Relaxed point defects in LiTaSe3 (C2)

Each is one defect in a periodic cell, named by the atoms that it adds and removes. Nearby atoms may have rearranged, and its site needn't be the most stable one. Unless it was free, the lattice is the bulk crystal's, which may come from another functional.

One Se vacancy (Li10Se29Ta10, charge +2), relaxed in r2SCAN:
49
Lattice="6.0855 1.7994 7.8965 2.2411 7.1977 -7.8179 -8.3266 8.9971 -0.0786" pbc="T T T"
Se -3.509 12.789 -7.22
Ta -0.78 8.94 -6.312
Se 1.606 8.987 -5.905
Se -1.495 14.389 -4.856
Se -1.605 10.807 -4.847
Li 0.852 10.74 -4.023
Li 1.159 7.223 -3.889
Se -4.51 9.02 -3.109
Se -4.518 12.551 -3.106
Se 3.811 7.183 -2.85
Se 0.583 5.332 -1.98
Se 0.797 12.51 -1.989
Se 0.765 9.029 -1.947
Ta 2.919 5.209 -1.451
Ta -5.46 10.78 -1.492
Ta 2.952 8.586 -0.999
Ta 2.978 12.97 -1.027
Se -2.759 7.198 -0.496
Se -2.692 10.77 -0.525
Se -2.751 14.36 -0.51
Se 5.542 8.987 -0.447
Li -0.139 7.227 -0.184
Li -0.129 14.309 -0.196
Li 0.038 10.769 -0.052
Li 0.01 3.575 -0.02
Se -5.591 9.023 0.419
Se 2.82 10.78 0.387
Se 2.741 3.535 0.502
Se 2.577 6.957 0.701
Ta -2.906 5.395 1.38
Ta -2.827 8.99 1.408
Ta -2.812 12.531 1.377
Ta 5.437 7.131 1.46
Se -0.587 5.344 1.921
Se -0.499 8.943 1.925
Se -0.483 12.578 1.899
Se -0.565 16.193 1.886
Se 4.612 5.342 3.03
Se -3.716 10.777 2.968
Se 4.536 8.92 3.086
Li -1.125 10.767 3.835
Li -1.13 14.397 3.83
Li -1.095 7.156 3.93
Se 1.6 7.192 4.955
Se -1.648 9.03 5.843
Se -1.681 12.582 5.826
Ta 0.692 9.154 6.357
Se 3.31 5.366 7.369
Li -2.244 10.787 7.793

One Li vacancy (Li9Se30Ta10, charge -1), loosely relaxed in r2SCAN:
49
Lattice="6.0855 1.7994 7.8965 2.2411 7.1977 -7.8179 -8.3266 8.9971 -0.0786" pbc="T T T"
Ta -0.652 8.893 -6.418
Se 1.659 8.944 -5.864
Se -1.509 14.39 -4.854
Se -1.533 10.791 -4.83
Li 1.08 7.196 -3.899
Li 1.102 10.777 -3.92
Se -4.54 8.985 -3.071
Se -4.55 12.598 -3.076
Se 3.758 7.196 -2.963
Se 0.57 5.355 -1.925
Se 0.564 8.981 -1.921
Se 0.567 12.595 -1.942
Ta -5.427 10.688 -1.481
Ta 2.925 5.288 -1.41
Ta 2.913 8.896 -1.351
Ta 2.92 12.505 -1.421
Se -2.731 3.599 -0.509
Se -2.704 7.191 -0.527
Se -2.71 10.822 -0.524
Se -2.729 14.417 -0.511
Se 5.569 9.002 -0.429
Li 0.001 3.519 0
Li 0.005 7.174 -0.004
Li 0.004 10.794 -0.005
Li 0.011 14.449 -0.004
Se -5.567 9.001 0.421
Se 2.737 3.596 0.51
Se 2.709 7.19 0.522
Se 2.715 10.824 0.517
Se 2.731 14.412 0.501
Ta -2.917 5.299 1.409
Ta -2.905 8.906 1.351
Ta -2.913 12.516 1.414
Ta 5.449 7.13 1.477
Se -0.565 5.353 1.929
Se -0.556 8.979 1.917
Se -0.557 12.593 1.923
Se 7.754 7.201 2.038
Se -3.754 10.772 2.972
Se 4.56 5.37 3.062
Se 4.546 8.975 3.068
Li -1.079 7.208 3.911
Li -1.077 10.807 3.906
Li 7.196 5.388 3.988
Se 1.525 3.575 4.838
Se 1.537 7.173 4.831
Se -1.669 9.002 5.849
Se -1.654 12.545 5.866
Ta 0.643 8.92 6.413

One Ta vacancy (Li10Se30Ta9, charge -5), loosely relaxed in r2SCAN:
49
Lattice="6.0855 1.7994 7.8965 2.2411 7.1977 -7.8179 -8.3266 8.9971 -0.0786" pbc="T T T"
Li 2.11 7.208 -7.638
Se -3.301 12.631 -7.364
Se 1.562 9.014 -5.881
Se -1.513 10.775 -4.828
Se -1.512 14.399 -4.742
Li -7.135 12.573 -4.024
Li 1.067 7.296 -3.692
Li 1.094 10.67 -3.654
Se 3.73 7.073 -3.139
Se -4.529 12.499 -3.061
Se -4.53 8.994 -2.983
Se 0.074 8.954 -2.102
Se -7.732 10.779 -1.96
Se 0.63 5.313 -1.934
Se 0.627 12.655 -1.919
Ta 3.027 5.559 -1.508
Ta 3.035 12.428 -1.476
Ta -5.373 10.837 -1.418
Se -2.713 3.678 -0.536
Se -2.705 7.236 -0.481
Se 5.678 8.974 -0.521
Se -2.72 14.34 -0.537
Se -2.723 10.796 -0.433
Li 0.188 10.612 -0.256
Li 0.211 7.32 -0.213
Li 0.026 14.356 0.044
Li 0.025 3.581 0.057
Se 2.773 3.577 0.532
Se 2.779 7.06 0.533
Se -5.587 8.994 0.488
Se 2.767 10.89 0.52
Ta 5.302 10.65 1.243
Ta 5.262 7.141 1.361
Ta -2.934 8.869 1.375
Ta -2.986 5.328 1.52
Ta -2.999 12.475 1.509
Se -0.591 5.403 1.889
Se -0.596 12.514 1.91
Se 7.663 7.129 1.98
Se -0.6 8.975 1.984
Se 4.494 8.996 2.951
Se 4.635 5.39 3.113
Se -3.766 10.768 3.082
Li -1.058 7.155 3.927
Li -1.044 10.807 3.948
Se 1.525 3.748 4.682
Se 1.546 7.287 4.829
Se -1.654 9.01 5.935
Ta 0.699 8.95 6.468

One Ta vacancy (Li10Se30Ta9, charge -3), loosely relaxed in r2SCAN:
49
Lattice="6.0855 1.7994 7.8965 2.2411 7.1977 -7.8179 -8.3266 8.9971 -0.0786" pbc="T T T"
Li 2.149 7.13 -7.658
Ta -0.668 9.005 -6.534
Se 1.613 9.015 -5.809
Se -1.705 10.654 -4.982
Se -1.589 14.31 -4.836
Li -7.172 12.584 -3.966
Li 1.493 6.968 -3.927
Li 1.244 10.668 -3.629
Se -4.58 12.496 -3.074
Se 3.9 7.064 -3.015
Se -4.621 9.008 -2.972
Se 0.541 12.652 -2.122
Se 0.507 1.819 -1.865
Se 0.663 5.551 -1.91
Ta 2.949 12.524 -1.72
Ta 3.089 5.499 -1.457
Ta -5.472 10.864 -1.413
Se 1.196 9.251 -1.289
Se -2.753 7.133 -0.53
Se 5.669 8.972 -0.495
Se -2.761 10.712 -0.497
Se -2.699 14.234 -0.469
Li 0.078 3.685 -0.034
Li -0.215 10.906 -0.029
Li 0.004 14.349 -0.008
Li 0.328 7.276 0.132
Se 2.444 10.727 0.162
Se 2.7 14.297 0.424
Se -5.641 8.945 0.452
Se 2.737 3.519 0.585
Se 2.825 6.914 0.66
Ta 5.288 7.324 1.309
Ta -3.027 5.436 1.362
Ta -2.971 9.024 1.353
Ta -2.999 12.615 1.561
Se -0.683 5.342 1.885
Se -0.642 16.1 1.921
Se -0.658 8.965 1.986
Se -0.604 12.545 1.957
Se 4.525 8.982 2.973
Se -3.781 10.683 3.052
Se 4.633 5.321 3.195
Li -1.172 7.171 3.859
Li -1.089 10.811 3.963
Se 1.569 3.808 4.533
Se 1.524 7.345 4.749
Se -1.732 9.008 5.889
Ta 0.603 8.947 6.458
Se 3.277 5.311 7.296

Li in place of one Ta atom (Li11Se30Ta9, charge -4), loosely relaxed in r2SCAN:
50
Lattice="6.0855 1.7994 7.8965 2.2411 7.1977 -7.8179 -8.3266 8.9971 -0.0786" pbc="T T T"
Li 2.163 7.212 -7.696
Se -3.308 12.635 -7.362
Se 1.585 9 -5.885
Se -1.527 10.774 -4.802
Se -1.512 14.393 -4.766
Li -7.133 12.57 -4.002
Li 1.04 7.272 -3.744
Li 1.08 10.724 -3.708
Se 3.73 7.058 -3.144
Se -4.525 12.505 -3.052
Se -4.529 8.992 -2.986
Se 0.322 8.971 -2.042
Se -7.737 10.781 -1.977
Se 0.618 5.314 -1.936
Se 0.614 12.661 -1.914
Ta 3.004 5.533 -1.499
Ta 3.013 12.448 -1.457
Li 2.799 8.975 -1.42
Ta -5.383 10.827 -1.428
Se -2.719 3.663 -0.532
Se -2.708 7.226 -0.48
Se 5.677 8.975 -0.505
Se -2.714 10.794 -0.462
Se -2.718 14.352 -0.537
Li 0.135 7.302 -0.184
Li 0.12 10.643 -0.215
Li 0.036 3.585 0.044
Li 0.034 14.361 0.033
Se 2.771 3.575 0.52
Se 2.763 7.064 0.512
Se -5.584 8.999 0.474
Se 2.752 10.902 0.54
Ta 5.34 10.636 1.28
Ta 5.303 7.079 1.411
Ta -2.926 8.869 1.378
Ta -2.986 5.289 1.513
Ta -2.982 12.455 1.475
Se -0.599 5.392 1.905
Se -0.593 12.527 1.916
Se 7.684 7.139 1.987
Se -0.595 8.972 1.977
Se 4.51 8.984 2.964
Se 4.617 5.376 3.118
Se -3.763 10.771 3.073
Li -1.069 7.171 3.933
Li -1.052 10.804 3.943
Se 1.525 3.739 4.697
Se 1.546 7.274 4.836
Se -1.657 9.008 5.926
Ta 0.698 8.948 6.461

Ta in place of one Li atom (Li9Se30Ta11, charge +4), loosely relaxed in r2SCAN:
50
Lattice="6.0855 1.7994 7.8965 2.2411 7.1977 -7.8179 -8.3266 8.9971 -0.0786" pbc="T T T"
Se -3.325 12.591 -7.341
Ta -0.976 9.244 -6.598
Se 1.55 8.951 -5.805
Se 1.516 5.419 -5.726
Se -1.599 10.828 -4.844
Se -1.495 14.405 -4.781
Ta 0.871 7.273 -4.096
Li 1.175 10.82 -3.897
Li -7.204 12.533 -3.936
Se 3.732 7.118 -3.211
Se -4.6 8.962 -3.049
Se -4.473 12.541 -3.019
Se 0.67 5.444 -2.086
Se 0.748 8.922 -2.086
Se 0.534 1.784 -1.912
Se 0.618 12.513 -1.889
Ta 3.294 8.902 -1.611
Ta -5.452 10.645 -1.469
Ta 3.033 5.193 -1.333
Ta 2.942 12.551 -1.343
Se -2.611 14.342 -0.558
Se -2.613 3.639 -0.535
Se -2.735 7.21 -0.488
Se -2.749 10.788 -0.49
Se 5.604 8.976 -0.384
Li -8.224 8.948 -0.065
Li 0.053 3.623 -0.036
Li -0.11 7.183 -0.036
Li -0.133 10.799 0.01
Li 0.199 14.328 0.08
Se 2.716 7.266 0.431
Se 2.665 3.612 0.521
Se -5.605 8.998 0.467
Se 2.688 10.722 0.505
Ta 5.135 6.945 1.318
Ta -2.84 8.983 1.429
Ta -2.903 12.473 1.437
Ta -2.889 5.512 1.455
Se -0.543 5.384 1.941
Se -0.519 8.994 1.952
Se -0.586 12.59 1.984
Se 4.421 5.347 3.023
Se -3.78 10.768 3.002
Se 4.602 9.001 3.193
Li -1.043 7.159 3.951
Li -1.143 10.779 3.966
Se 1.628 3.666 4.796
Se 1.559 7.192 4.902
Se -1.714 8.918 5.925
Ta 0.615 8.914 6.462
